Relaxed structures: I4/mmm Ca4Bi2O(001) on P-6m2 InSe(0001)

3 cells of Ca4Bi2O(001) on 5 of InSe(0001), with [1-10] along [1-100]; the film is strained by +4.4% and +0.5% in the plane and −1.0% along its normal. The learned potential PET-MAD placed the film on the substrate, for up to three pairs of terminations. DFT then relaxed up to 6 Å on each side of the interface, with the rest of the substrate held and the rest of the film rigid, and the same atoms of each slab alone.

The interface (18 Bi, 36 Ca, 40 In, 9 O and 40 Se atoms), relaxed in r2SCAN+rVV10:
143
Lattice="0 6.9732 0 -10.0649 -3.4866 0 0 0 69.12" pbc="T T F"
Se -10.06 -3.48 7.068
Se -8.047 0.007 7.068
Se -4.021 0.007 7.068
Se -6.034 3.493 7.068
Se -2.008 3.493 7.068
In -10.06 -1.156 8.339
In -6.034 -1.156 8.339
In -8.047 2.331 8.339
In -4.021 2.331 8.339
In -2.008 5.817 8.339
In -6.039 -1.162 11.129
In -8.052 2.324 11.129
In -4.026 2.324 11.129
In 0 2.324 11.129
In -2.013 5.811 11.129
Se -8.052 0 12.396
Se -4.026 0 12.396
Se 0 0 12.396
Se -6.039 3.487 12.396
Se -2.013 3.487 12.396
Se -8.052 -2.324 15.518
Se -6.039 1.162 15.518
Se -2.013 1.162 15.518
Se -4.026 4.649 15.518
Se 0 4.649 15.518
In -8.052 0 16.786
In -4.026 0 16.786
In 0 0 16.786
In -6.039 3.487 16.786
In -2.013 3.487 16.786
In -8.052 0 19.574
In -4.026 0 19.574
In 0 0 19.574
In -6.039 3.487 19.574
In -2.013 3.487 19.574
Se -8.052 -2.324 20.842
Se -6.039 1.162 20.842
Se -2.013 1.162 20.842
Se -4.026 4.649 20.842
Se 0 4.649 20.842
Se -8.052 0 23.964
Se -4.026 0 23.964
Se 0 0 23.964
Se -6.039 3.487 23.964
Se -2.013 3.487 23.964
In -6.039 -1.162 25.231
In -8.052 2.324 25.231
In -4.026 2.324 25.231
In 0 2.324 25.231
In -2.013 5.811 25.231
In -6.039 -1.162 28.019
In -8.052 2.324 28.019
In -4.026 2.324 28.019
In 0 2.324 28.019
In -2.013 5.811 28.019
Se -8.052 0 29.287
Se -4.026 0 29.287
Se 0 0 29.287
Se -6.039 3.487 29.287
Se -2.013 3.487 29.287
Se -8.052 -2.324 32.409
Se -6.039 1.162 32.409
Se -2.013 1.162 32.409
Se -4.026 4.649 32.409
Se 0 4.649 32.409
In -2.012 3.498 33.648
In -8.058 -0.006 33.682
In -4.021 -0.004 33.677
In -0.001 0.01 33.653
In -6.038 3.475 33.699
In -0.008 0.028 36.428
In -2.005 3.533 36.42
In -8.092 -0.05 36.491
In -3.985 -0.043 36.477
In -6.033 3.43 36.523
Se -2.01 1.236 37.742
Se -8.058 -2.383 37.799
Se -6.036 1.045 37.761
Se -4.018 4.61 37.8
Se -0.002 4.708 37.76
Ca -5.929 -0.459 40.7
Ca -9.274 3.001 40.678
Ca -2.58 2.994 40.667
Bi -9.284 -0.499 40.967
Bi -2.573 -0.508 40.965
Bi -5.927 3.028 40.973
Ca -7.605 -2.224 43.248
O -5.928 -0.473 43.208
Ca -7.608 1.265 43.246
Ca -4.248 1.264 43.245
Ca -0.895 1.254 43.241
O -9.282 2.999 43.206
O -2.573 2.996 43.212
Ca -4.249 4.747 43.248
Ca -0.897 4.739 43.241
Bi -9.282 -0.483 45.531
Bi -2.572 -0.483 45.531
Bi -5.927 3.004 45.531
Ca -5.929 -0.485 45.88
Ca -9.284 3.002 45.88
Ca -2.574 3.002 45.88
Ca -9.286 -0.483 48.759
Ca -2.575 -0.483 48.759
Ca -5.931 3.004 48.759
Bi -5.93 -0.482 49.108
Bi -9.285 3.004 49.108
Bi -2.575 3.004 49.108
Ca -7.606 -2.227 51.393
O -9.284 -0.482 51.394
O -2.575 -0.482 51.394
Ca -7.606 1.26 51.395
Ca -4.252 1.26 51.393
Ca -0.897 1.26 51.395
O -5.929 3.005 51.394
Ca -4.252 4.746 51.395
Ca -0.897 4.746 51.393
Bi -5.927 -0.483 53.68
Bi -9.282 3.004 53.68
Bi -2.572 3.004 53.68
Ca -9.284 -0.485 54.029
Ca -2.574 -0.485 54.029
Ca -5.929 3.002 54.029
Ca -5.931 -0.483 56.909
Ca -9.286 3.004 56.909
Ca -2.575 3.004 56.909
Bi -9.285 -0.482 57.258
Bi -2.575 -0.482 57.258
Bi -5.93 3.004 57.258
Ca -7.608 -2.228 59.544
Ca -7.608 1.258 59.543
Ca -4.253 1.258 59.544
Ca -0.898 1.258 59.543
Ca -4.253 4.745 59.543
Ca -0.898 4.745 59.544
O -5.931 -0.483 59.599
O -9.286 3.003 59.599
O -2.576 3.003 59.599
Bi -9.286 -0.483 61.893
Bi -2.575 -0.483 61.893
Bi -5.931 3.003 61.893
Ca -5.928 -0.485 62.016
Ca -9.283 3.001 62.016
Ca -2.573 3.001 62.016

The strained slab of I4/mmm Ca4Bi2O(001) alone (18 Bi, 36 Ca and 9 O atoms), relaxed in r2SCAN+rVV10:
63
Lattice="0 6.9732 0 -10.0649 -3.4866 0 0 0 34.56" pbc="T T F"
Ca -5.927 -0.471 6.649
Ca -9.282 3.016 6.649
Ca -2.571 3.017 6.649
Bi -9.282 -0.469 6.806
Bi -2.572 -0.469 6.806
Bi -5.927 3.017 6.805
Ca -7.606 -2.215 9.125
O -5.928 -0.469 9.079
Ca -7.604 1.272 9.125
Ca -4.25 1.274 9.124
Ca -0.894 1.274 9.125
O -9.282 3.018 9.079
O -2.572 3.018 9.078
Ca -4.25 4.76 9.125
Ca -0.895 4.761 9.125
Bi -9.282 -0.468 11.421
Bi -2.572 -0.468 11.421
Bi -5.927 3.018 11.421
Ca -5.928 -0.47 11.77
Ca -9.283 3.016 11.77
Ca -2.573 3.016 11.77
Ca -9.285 -0.469 14.65
Ca -2.575 -0.469 14.65
Ca -5.93 3.018 14.65
Bi -5.93 -0.468 14.999
Bi -9.285 3.019 14.999
Bi -2.575 3.019 14.999
Ca -7.606 -2.212 17.284
O -9.284 -0.467 17.285
O -2.574 -0.467 17.285
Ca -7.606 1.274 17.286
Ca -4.251 1.274 17.284
Ca -0.896 1.274 17.286
O -5.929 3.019 17.285
Ca -4.251 4.761 17.286
Ca -0.896 4.761 17.284
Bi -5.927 -0.468 19.571
Bi -9.282 3.018 19.571
Bi -2.572 3.018 19.571
Ca -9.283 -0.471 19.92
Ca -2.573 -0.47 19.92
Ca -5.928 3.016 19.92
Ca -5.93 -0.469 22.799
Ca -9.285 3.018 22.799
Ca -2.575 3.018 22.799
Bi -9.285 -0.468 23.149
Bi -2.575 -0.468 23.149
Bi -5.93 3.019 23.149
Ca -7.607 -2.214 25.434
Ca -7.607 1.273 25.433
Ca -4.253 1.273 25.434
Ca -0.898 1.273 25.433
Ca -4.253 4.759 25.433
Ca -0.898 4.76 25.434
O -5.931 -0.469 25.49
O -9.285 3.018 25.49
O -2.575 3.018 25.49
Bi -9.285 -0.469 27.783
Bi -2.575 -0.469 27.783
Bi -5.93 3.018 27.783
Ca -5.928 -0.471 27.906
Ca -9.283 3.016 27.906
Ca -2.572 3.016 27.906
